Relaxed surfaces of Zr3SnO (Cmcm)

Miller indices refer to the conventional cell with roughly a = 3.5 Å, b = 11.7 Å, c = 9.1 Å. A slab's termination, or an adsorbate's site, needn't be the most stable one. Unless it was free, the lattice is the bulk crystal's, which may come from another functional.

A (132) slab (10 O, 10 Sn and 30 Zr atoms), relaxed in r2SCAN:
50
Lattice="7.813 0 0 -2.9675 10.3701 0 0 0 25.6557" pbc="T T F"
Sn 3.525 1.726 7.524
Zr 0.627 1.806 7.836
Zr 4.431 8.951 8.077
O 0.028 3.919 8.311
Zr 2.259 4.322 8.397
Zr 5.675 3.421 8.545
O 2.398 9.129 8.504
Sn 4.648 6.105 8.558
Zr 0.241 9.299 8.832
Zr -0.323 5.939 9.278
Zr 5.753 0.531 9.722
Zr 2.349 7.503 10.007
Sn 0.912 0.231 10.092
Zr 3.1 2.096 10.526
O 5.385 2.634 10.61
Zr -0.129 3.013 10.58
O 0.003 7.782 10.59
Zr 5.527 7.862 10.929
Sn 2.076 4.841 11.177
Zr 4.994 4.747 11.345
Zr 0.381 9.546 11.976
Sn 3.317 9.367 12.219
Zr -0.158 6.327 12.398
Zr 5.215 1.75 12.713
O 2.968 1.28 12.828
O 5.39 6.465 12.828
Zr 0.72 0.809 12.942
Zr 3.125 6.603 13.258
Sn -0.349 3.563 13.437
Zr 2.587 3.384 13.679
Zr -2.027 8.183 14.311
Sn 0.891 8.089 14.479
Zr 5.254 5.068 14.726
O -2.417 10.296 15.046
Zr 2.835 0.463 15.129
O 2.964 5.148 15.065
Zr 3.097 9.917 15.075
Sn 5.023 2.329 15.563
Zr 0.618 5.427 15.648
Zr 0.182 2.029 15.934
Zr 3.291 6.991 16.377
Zr 2.727 3.631 16.823
Sn -1.68 6.825 17.098
Zr -2.707 9.508 17.111
O 0.57 3.801 17.151
Zr 0.709 8.608 17.259
O 2.94 9.011 17.344
Zr 6.35 3.979 17.578
Zr 5.308 0.754 17.82
Sn 2.41 0.834 18.132

A (023) slab (16 O, 16 Sn and 48 Zr atoms), relaxed in r2SCAN:
80
Lattice="7.1048 0 0 1.7762 19.3491 0 0 0 25.601" pbc="T T F"
O 1.778 17.29 7.838
Sn 3.663 13.733 8.035
Sn 7 13.73 8.035
Zr 1.767 4.072 8.343
Zr 5.338 4.199 8.443
Zr 3.459 18.291 8.479
Zr 7.199 18.291 8.476
Zr 3.547 1.711 9.041
Sn 3.485 6.385 9.041
Sn 7.173 6.392 9.047
Zr 5.325 8.693 9.012
Zr 1.778 8.806 9.011
Zr 7.112 1.68 9.09
O 3.575 10.12 9.1
O 7.083 10.119 9.102
Zr 1.775 15.661 9.226
Zr 5.327 11.63 9.337
Zr 1.782 11.727 9.289
Zr 5.333 15.811 9.372
O 1.762 2.801 10.109
O 5.343 2.797 10.083
Sn 5.333 18.668 10.735
Sn 1.771 18.704 10.824
Zr 3.552 4.026 10.953
Zr 7.107 4.056 10.971
Zr 3.563 13.726 11.165
Zr 7.092 13.741 11.166
Zr 3.552 9.688 11.324
Zr 7.105 9.678 11.319
Zr 5.326 6.968 11.52
O 1.78 15.213 11.469
O 5.323 15.222 11.53
Zr 1.776 7 11.552
Zr 1.79 1.433 11.852
Zr 5.317 1.44 11.853
Zr 3.54 16.648 11.86
Zr 7.116 16.642 11.88
Sn 1.77 11.718 12.342
Sn 5.334 11.714 12.348
O 3.581 8.045 12.803
O 7.076 8.042 12.798
Sn 1.783 4.368 13.259
Sn 5.323 4.372 13.253
Zr 5.341 14.646 13.748
Zr 1.762 14.653 13.749
Zr 1.789 18.788 13.741
Zr 5.317 18.793 13.721
Zr 1.776 9.086 14.049
O 1.772 0.873 14.132
O 5.334 0.865 14.071
Zr 5.331 9.118 14.081
Zr 3.552 6.408 14.282
Zr 7.106 6.398 14.277
Zr 3.565 2.346 14.435
Zr 7.094 2.36 14.436
Zr 3.55 12.031 14.63
Zr 7.105 12.06 14.648
Sn 3.558 16.731 14.777
Sn 7.1 16.768 14.866
O 1.79 13.286 15.492
O 5.314 13.289 15.518
Zr 5.324 0.275 16.229
Zr 1.77 4.36 16.312
Zr 5.33 4.456 16.264
Zr 1.777 0.425 16.375
O 3.574 5.967 16.499
O 7.082 5.966 16.501
Zr 3.545 14.406 16.511
Zr 1.774 7.28 16.59
Zr 5.332 7.394 16.589
Sn 3.484 9.695 16.554
Sn 7.172 9.701 16.56
Zr 7.111 14.375 16.56
Zr 1.869 17.144 17.122
Zr 5.235 17.145 17.125
Zr 5.319 11.887 17.158
Zr 1.785 12.014 17.258
Sn 3.657 2.356 17.566
Sn 6.994 2.354 17.566
O 3.55 18.145 17.763

A (001) slab (4 O, 4 Sn and 12 Zr atoms), relaxed in r2SCAN with the first 10 atoms held:
20
Lattice="3.5524 0 0 1.7762 5.714 0 0 0 31.0896" pbc="T T F"
Zr 3.552 0.497 11.987
Sn 1.776 2.837 11.987
Zr 3.552 4.235 13.847
O 0 0 14.231
Zr 1.776 1.479 14.615
Sn 3.552 2.877 16.474
Zr 1.776 5.217 16.474
Zr 1.776 1.479 18.334
O 0 0 18.718
Zr 3.552 4.235 19.102
Sn 3.552 2.749 7.264
Zr 1.776 5.07 7.728
Zr 1.776 1.529 9.309
O 3.552 0.022 9.802
Zr 3.552 4.219 10.126
Zr 3.552 0.439 21.011
Sn 1.776 2.843 20.965
Zr 3.552 4.174 22.913
O 1.776 5.662 23.3
Zr 1.776 1.38 23.452

A (112) slab (16 O, 16 Sn and 48 Zr atoms), relaxed in r2SCAN:
80
Lattice="11.4464 0 0 -2.205 11.7625 0 0 0 25.8241" pbc="T T F"
O 11.34 0.062 7.943
O 5.667 0.256 7.915
Sn 1.78 3.166 7.854
Sn 0.574 8.913 7.904
Zr 4.233 1.665 8.395
Zr 3.105 7.631 8.48
Zr 10.671 1.81 8.819
Zr 7.401 0.888 8.885
Zr 6.323 6.666 8.93
Zr 9.454 7.679 8.868
Zr 0.53 5.671 9.004
Zr -0.5 11.535 8.966
Sn 6.273 3.596 9.092
Sn 5.326 9.37 9.144
Zr 7.904 10.632 9.063
Zr 8.909 4.729 9.167
Zr 2.67 10.628 9.318
Zr 3.611 4.822 9.479
O 3.485 0.661 10.188
O 2.341 6.559 10.226
O 9.24 0.646 10.27
O 8.13 6.525 10.305
Zr 2.084 2.392 10.885
Zr 0.98 8.257 10.94
Sn -1.556 9.651 10.937
Sn -0.459 3.771 10.95
Zr 5.304 1.485 11.379
Zr 8.376 2.491 11.424
Zr 4.2 7.368 11.378
Zr 7.266 8.354 11.45
Zr 5.652 11.231 11.645
Zr 10.982 0.48 11.714
Zr 6.732 5.334 11.697
Zr 9.883 6.404 11.731
Zr 1.565 5.547 12.104
Zr 0.495 11.417 12.073
Sn 4.166 4.083 12.208
Sn 3.086 9.987 12.174
O 1.309 1.314 12.893
O 7.034 1.323 12.92
O 0.215 7.205 12.931
O 5.936 7.196 12.904
Sn 8.804 4.436 13.616
Zr -0.041 2.973 13.72
Sn 7.68 10.295 13.65
Zr -1.176 8.865 13.751
Zr 3.087 2.115 14.093
Zr 6.239 3.185 14.128
Zr 1.989 8.039 14.11
Zr 5.113 9.051 14.179
Zr 5.704 0.165 14.374
Zr 8.77 1.151 14.447
Zr 4.594 6.028 14.4
Zr 7.666 7.035 14.445
Zr 0.544 0.263 14.884
Sn 1.983 4.748 14.874
Zr -0.56 6.127 14.939
Sn 0.875 10.631 14.887
O 4.84 1.994 15.519
O 10.63 1.96 15.599
O 3.73 7.874 15.554
O 9.485 7.858 15.636
Zr 9.36 3.697 16.346
Zr 8.096 9.654 16.506
Zr 4.062 3.791 16.657
Sn 6.697 4.923 16.732
Sn 5.439 10.912 16.68
Zr 0.994 2.848 16.82
Zr 2.862 9.65 16.761
Zr 6.648 1.853 16.894
Zr 5.569 7.631 16.939
Zr -0.181 8.747 16.858
Zr 3.516 0.84 16.956
Zr 2.299 6.709 17.005
Zr 9.865 0.888 17.344
Zr 8.737 6.854 17.429
O 7.304 8.264 17.909
O 1.63 8.457 17.881
Sn -1.255 11.369 17.92
Sn -0.256 5.353 17.97

A (113) slab (20 O, 20 Sn and 60 Zr atoms), relaxed in r2SCAN:
100
Lattice="5.9837 0 0 0.3432 27.1373 0 0 0 26.2184" pbc="T T F"
O 6.311 26.905 7.924
Sn 4.667 8.83 8.061
Sn 1.733 22.422 8.11
Zr 2.714 6.563 8.242
Zr 1.566 9.572 8.183
Sn 3.328 2.247 8.304
Zr 5.817 20.136 8.286
Zr 4.652 23.148 8.262
Sn 0.553 15.703 8.357
Zr 1.244 12.771 8.721
Zr 1.246 25.252 8.735
O 0.99 5.497 8.838
Zr 4.08 11.586 8.834
Zr 4.481 26.436 8.773
O 4.104 19.067 8.879
Zr 0.588 1.321 9.219
Zr 5.185 4.352 9.226
Zr 3.67 14.901 9.308
Zr 2.303 17.943 9.274
O 2.164 11.007 9.836
O 5.302 24.583 9.867
Zr 0.504 7.251 10.126
Zr 1.99 4.105 10.235
Zr 5.12 17.636 10.243
Zr 3.602 20.816 10.178
O 6.002 2.95 10.782
Sn 3.804 6.344 10.848
Zr 0.151 10.317 10.823
O 3.132 16.527 10.816
Zr 3.068 9.136 10.853
Sn 5.38 13.163 10.898
Sn 0.917 19.907 10.902
Zr 6.172 22.719 10.9
Zr 3.317 23.893 10.903
Sn 2.534 26.727 10.904
Zr 4.089 1.768 11.273
Zr 1.228 15.352 11.346
Zr 2.61 12.396 11.556
Zr 5.787 25.954 11.593
O 1.115 8.484 11.976
O 4.231 22.048 12.02
Zr 5.558 4.561 12.391
Zr 2.699 18.119 12.435
Zr 0.857 1.635 12.517
Zr 3.993 15.192 12.517
Sn 2.752 3.827 13.041
Zr 5.156 7.757 13.037
O 4.929 0.424 13.109
Zr 1.942 6.657 13.123
Sn 4.33 10.585 13.134
O 2.109 13.992 13.109
Sn 5.872 17.399 13.084
Zr 2.276 21.328 13.095
Zr 5.045 20.228 13.181
Sn 1.466 24.157 13.177
Zr 0.224 12.793 13.702
Zr 3.361 26.35 13.702
Zr 1.519 9.866 13.784
Zr 4.644 23.424 13.828
O 5.971 5.937 14.198
O 3.103 19.501 14.242
Zr 4.415 2.03 14.625
Zr 1.608 15.589 14.662
Zr 2.99 12.633 14.872
Zr 6.112 26.216 14.945
Sn 1.684 1.258 15.315
Zr 0.901 4.092 15.316
Zr 4.03 5.266 15.318
Sn 3.301 8.077 15.316
Sn 4.822 14.821 15.32
O 1.086 11.457 15.403
Zr 4.067 17.668 15.396
Zr 1.15 18.849 15.366
Sn 0.413 21.641 15.37
O 4.2 25.035 15.437
Zr 0.616 7.168 16.04
Zr 5.081 10.349 15.976
Zr 2.228 23.879 15.984
Zr 3.714 20.734 16.092
O 4.9 3.401 16.351
O 2.054 16.977 16.383
Zr 1.915 10.042 16.944
Zr 0.548 13.083 16.91
Zr 5.017 23.633 16.992
Zr 3.63 26.664 17
O 0.114 8.917 17.339
Zr 5.721 1.549 17.445
Zr 6.121 16.398 17.384
O 3.228 22.488 17.381
Zr 2.972 2.732 17.483
Zr 2.974 15.213 17.497
Zr 4.384 7.849 17.932
Sn 3.665 12.281 17.861
Sn 0.89 25.737 17.914
Zr 5.549 4.837 17.956
Zr 2.652 18.413 18.036
Zr 1.504 21.422 17.976
Sn 2.485 5.563 18.109
Sn 5.534 19.155 18.157
O 3.891 1.08 18.294

A (021) slab (12 O, 12 Sn and 36 Zr atoms), relaxed in r2SCAN:
60
Lattice="3.5524 0 0 0 21.2783 0 0 0 29.4599" pbc="T T F"
O 0 17.194 7.808
Sn 0 10.193 8.324
Zr 0 15.232 8.386
Sn 1.776 20.823 8.397
Zr 1.776 4.681 8.496
Zr 1.776 17.929 8.721
Zr 0 7.275 8.861
Zr 1.776 12.518 9.029
Zr 0 1.862 9.177
O 0 13.669 9.932
O 1.776 2.984 10.036
Zr 1.776 9.428 10.795
Zr 1.776 14.875 10.889
Zr 0 20.18 10.908
Zr 0 4.119 11.031
Sn 1.776 6.457 11.038
Sn 0 17.232 11.069
Zr 0 12.06 11.529
Zr 1.776 1.459 11.711
O 0 9.885 12.186
O 1.776 20.553 12.347
Zr 0 7.726 13.023
Zr 1.776 18.408 13.124
Sn 1.776 13.378 13.471
Zr 1.776 10.395 13.636
Sn 0 2.725 13.67
Zr 1.776 5.062 13.723
Zr 0 15.702 13.663
Zr 0 21.021 13.825
O 0 6.138 14.73
O 1.776 16.777 14.73
Zr 0 12.533 15.635
Zr 1.776 7.213 15.737
Zr 1.776 1.881 15.823
Sn 0 9.55 15.79
Zr 0 17.851 15.797
Sn 1.776 20.176 15.989
Zr 1.776 15.146 16.336
Zr 0 4.549 16.436
O 1.776 13 17.113
O 0 2.39 17.274
Zr 1.776 10.816 17.749
Zr 0 0.215 17.931
Sn 1.776 5.818 18.422
Zr 0 8.156 18.429
Sn 0 16.322 18.391
Zr 0 13.374 18.552
Zr 1.776 18.679 18.571
Zr 1.776 2.847 18.665
O 1.776 9.291 19.424
O 0 19.885 19.527
Zr 0 10.413 20.283
Zr 1.776 21.035 20.43
Zr 0 5.001 20.599
Zr 1.776 15.624 20.739
Zr 1.776 7.594 20.964
Sn 0 2.082 21.136
Sn 1.776 12.731 21.063
Zr 0 18.322 21.073
O 0 16.359 21.652

A (021) slab (6 O, 6 Sn and 18 Zr atoms), relaxed in r2SCAN with the first 10 atoms held:
30
Lattice="3.5524 0 0 1.7762 10.6391 0 0 0 28.6737" pbc="T T F"
O 3.552 9.923 12.32
Zr 3.552 7.764 13.106
Sn 3.552 2.7 13.508
Zr 1.776 5.019 13.689
Zr 1.776 10.393 13.774
O 3.552 6.138 14.73
Zr 1.776 1.882 15.686
Zr 1.776 7.256 15.771
Sn 3.552 9.575 15.951
Zr 3.552 4.512 16.354
O 1.776 6.447 7.828
Zr 1.776 4.48 8.395
Sn 3.552 10.067 8.356
Zr 3.552 7.183 8.744
Zr 3.552 1.767 9.077
O 1.776 2.943 9.961
Zr 3.552 4.174 10.901
Zr 1.776 9.483 10.88
Sn 1.776 6.531 11.094
Zr 1.776 1.418 11.608
O 3.552 2.36 17.165
Zr 3.552 0.188 17.913
Sn 1.776 5.754 18.377
Zr 3.552 8.086 18.486
Zr 1.776 2.795 18.592
O 1.776 9.185 19.507
Zr 3.552 10.266 20.411
Zr 3.552 4.91 20.543
Sn 3.552 1.963 21.014
Zr 1.776 7.462 21.016

A (023) slab (8 O, 8 Sn and 24 Zr atoms), relaxed in r2SCAN with the first 17 atoms held:
40
Lattice="3.5524 0 0 1.7762 19.3491 0 0 0 24.9294" pbc="T T F"
Sn 1.776 18.776 10.822
Zr 3.552 9.524 11.043
Zr 3.552 13.698 11.13
Zr 3.552 4.113 11.177
O 1.776 15.187 11.475
Zr 1.776 6.911 11.774
Zr 3.552 16.675 11.821
Zr 1.776 1.5 11.908
Sn 1.776 11.598 12.129
O 3.552 8.043 12.801
Sn 1.776 4.489 13.472
Zr 1.776 14.586 13.693
Zr 1.776 9.175 13.827
Zr 1.776 18.761 13.78
O 1.776 0.9 14.126
Zr 3.552 11.974 14.425
Zr 3.552 2.388 14.471
O 1.776 17.384 7.869
Sn 3.552 13.769 7.977
Zr 3.552 18.196 8.49
Zr 1.776 4.311 8.617
Zr 1.776 8.77 8.763
O 3.552 10.163 8.81
Zr 3.552 1.849 9.144
Zr 1.776 11.687 9.151
Zr 1.776 15.709 9.284
Sn 3.552 6.538 9.36
O 1.776 2.89 10.226
Zr 3.552 6.534 14.494
Sn 3.552 16.697 14.801
O 1.776 13.19 15.373
Zr 1.776 0.229 16.286
Sn 3.552 9.56 16.254
Zr 1.776 4.367 16.465
Zr 3.552 14.283 16.472
O 3.552 5.91 16.738
Zr 1.776 7.294 16.779
Zr 1.776 11.803 16.985
Zr 1.776 17.016 17.074
Sn 3.552 2.22 17.6

A (025) slab (12 O, 12 Sn and 36 Zr atoms), relaxed in r2SCAN with the first 25 atoms held:
60
Lattice="3.5524 0 0 1.7762 29.9464 0 0 0 24.917" pbc="T T F"
Zr 3.552 22.004 10.424
Sn 3.552 7.486 10.567
Zr 3.552 14.828 10.925
Zr 3.552 2.811 11.048
O 1.776 16.354 11.001
Zr 3.552 29.897 10.955
Zr 3.552 17.88 11.078
Sn 3.552 25.222 11.435
Zr 3.552 10.704 11.578
O 1.776 4.107 11.858
Zr 1.776 27.456 12.137
Sn 1.776 12.937 12.28
Zr 1.776 20.28 12.637
Zr 3.552 5.402 12.667
O 3.552 21.805 12.714
Zr 1.776 8.262 12.76
Zr 1.776 23.331 12.79
Sn 3.552 0.727 13.148
Zr 1.776 16.155 13.291
O 3.552 9.558 13.57
Zr 1.776 2.961 13.849
Sn 3.552 18.389 13.992
Zr 3.552 25.731 14.35
Zr 1.776 10.854 14.38
O 1.776 27.257 14.426
O 1.776 5.626 7.51
Zr 3.552 19.107 7.529
Zr 3.552 4.182 7.722
Zr 3.552 7.02 7.744
Zr 1.776 21.816 7.766
Sn 3.552 14.403 7.864
O 3.552 23.123 8.346
Zr 1.776 29.675 8.397
Sn 1.776 2.063 8.734
Zr 1.776 16.651 8.751
Zr 1.776 9.394 9.183
Zr 1.776 24.397 9.193
O 3.552 10.897 9.339
Zr 1.776 12.469 9.35
Zr 3.552 27.315 9.367
Sn 1.776 19.716 9.729
Zr 1.776 5.255 9.887
O 1.776 28.535 10.224
Zr 3.552 13.683 14.497
Zr 3.552 28.795 14.537
Sn 1.776 6.187 14.989
Zr 3.552 21.719 14.987
O 1.776 15.027 15.214
Zr 3.552 8.48 15.401
Sn 1.776 23.923 15.921
Zr 3.552 4.081 15.968
Zr 3.552 16.229 16.039
Zr 3.552 1.125 16.132
O 1.776 2.692 16.17
Zr 1.776 19.361 16.176
O 3.552 20.291 16.64
Zr 1.776 27.132 16.575
Sn 3.552 11.376 16.741
Zr 1.776 13.752 17.003
Sn 3.552 29.185 17.66

A (011) slab (6 O, 6 Sn and 18 Zr atoms), relaxed in r2SCAN with the first 12 atoms held:
30
Lattice="3.5524 0 0 0 14.5307 0 0 0 24.9829" pbc="T T F"
Zr 0 0.351 10.425
Zr 1.776 7.142 11.029
Zr 0 4.44 11.272
Zr 1.776 12.486 11.885
Zr 0 9.785 12.127
Zr 1.776 2.045 12.732
O 0 3.445 13.343
O 1.776 10.71 13.343
Sn 0 14.328 13.331
Sn 0 7.093 13.355
Zr 1.776 4.845 13.954
Zr 0 11.636 14.558
Zr 0 2.694 7.496
Zr 1.776 0.194 7.848
Zr 1.776 5.281 8.618
Zr 0 7.838 8.572
Zr 0 12.253 9.258
Sn 1.776 9.91 9.673
Sn 1.776 2.585 9.802
O 0 6.14 9.875
O 1.776 13.53 9.854
Zr 1.776 8.932 14.682
Zr 0 2.597 15.415
Zr 1.776 14.447 15.79
Zr 0 6.602 16.283
O 0 0.762 16.434
O 1.776 8.091 16.811
Sn 1.776 4.32 17.032
Zr 0 9.485 17.047
Sn 1.776 11.868 17.144
